Relaxed crystal structures

Ba3Gd4O9 (R32), relaxed in r2SCAN:
{"group": "R32", "cell": {"a": 6.166, "c": 25.814}, "sites": [["Ba", "3a", 0, 0, 0], ["Ba", "6c", 0, 0, 0.4162], ["Gd", "6c", 0, 0, 0.1557], ["Gd", "6c", 0, 0, 0.2818], ["O", "9d", 0.4265, 0, 0], ["O", "18f", 0.0133, 0.5804, 0.4438]]}

Ba3U4O13 (I4/mmm), relaxed in r2SCAN:
{"group": "I4/mmm", "cell": {"a": 4.307, "c": 34.506}, "sites": [["Ba", "2b", 0.5, 0.5, 0], ["Ba", "4e", 0.5, 0.5, 0.1392], ["U", "4e", 0, 0, 0.0643], ["U", "4e", 0, 0, 0.2031], ["O", "2a", 0, 0, 0], ["O", "4e", 0, 0, 0.122], ["O", "4e", 0, 0, 0.2571], ["O", "8g", 0, 0.5, 0.058], ["O", "8g", 0, 0.5, 0.1829]]}

Ba3U2Zr2O13 (I4/mmm), no spin, relaxed in r2SCAN:
{"group": "I4/mmm", "cell": {"a": 4.247, "c": 32.7}, "sites": [["Ba", "2b", 0.5, 0.5, 0], ["Ba", "4e", 0.5, 0.5, 0.1271], ["Zr", "4e", 0, 0, 0.0637], ["U", "4e", 0, 0, 0.1951], ["O", "2a", 0, 0, 0], ["O", "4e", 0, 0, 0.1285], ["O", "4e", 0, 0, 0.251], ["O", "8g", 0, 0.5, 0.0633], ["O", "8g", 0, 0.5, 0.1825]]}

Ba3Nb4O12 (P4/mmm), relaxed in r2SCAN:
{"group": "P4/mmm", "cell": {"a": 5.722, "c": 8.115}, "sites": [["Ba", "1a", 0, 0, 0], ["Ba", "1c", 0.5, 0.5, 0], ["Ba", "1b", 0, 0, 0.5], ["Nb", "4i", 0, 0.5, 0.2562], ["O", "2f", 0, 0.5, 0], ["O", "2e", 0, 0.5, 0.5], ["O", "8r", 0.2461, 0.2461, 0.247]]}

Ba2Nb3O9 (Cmmm), relaxed in r2SCAN:
{"group": "Cmmm", "cell": {"a": 17.063, "b": 5.727, "c": 4.032}, "sites": [["Ba", "4g", 0.3341, 0, 0], ["Nb", "2c", 0.5, 0, 0.5], ["Nb", "4h", 0.1601, 0, 0.5], ["O", "2b", 0.5, 0, 0], ["O", "4g", 0.1682, 0, 0], ["O", "8q", 0.0859, 0.2573, 0.5], ["O", "4f", 0.25, 0.25, 0.5]]}
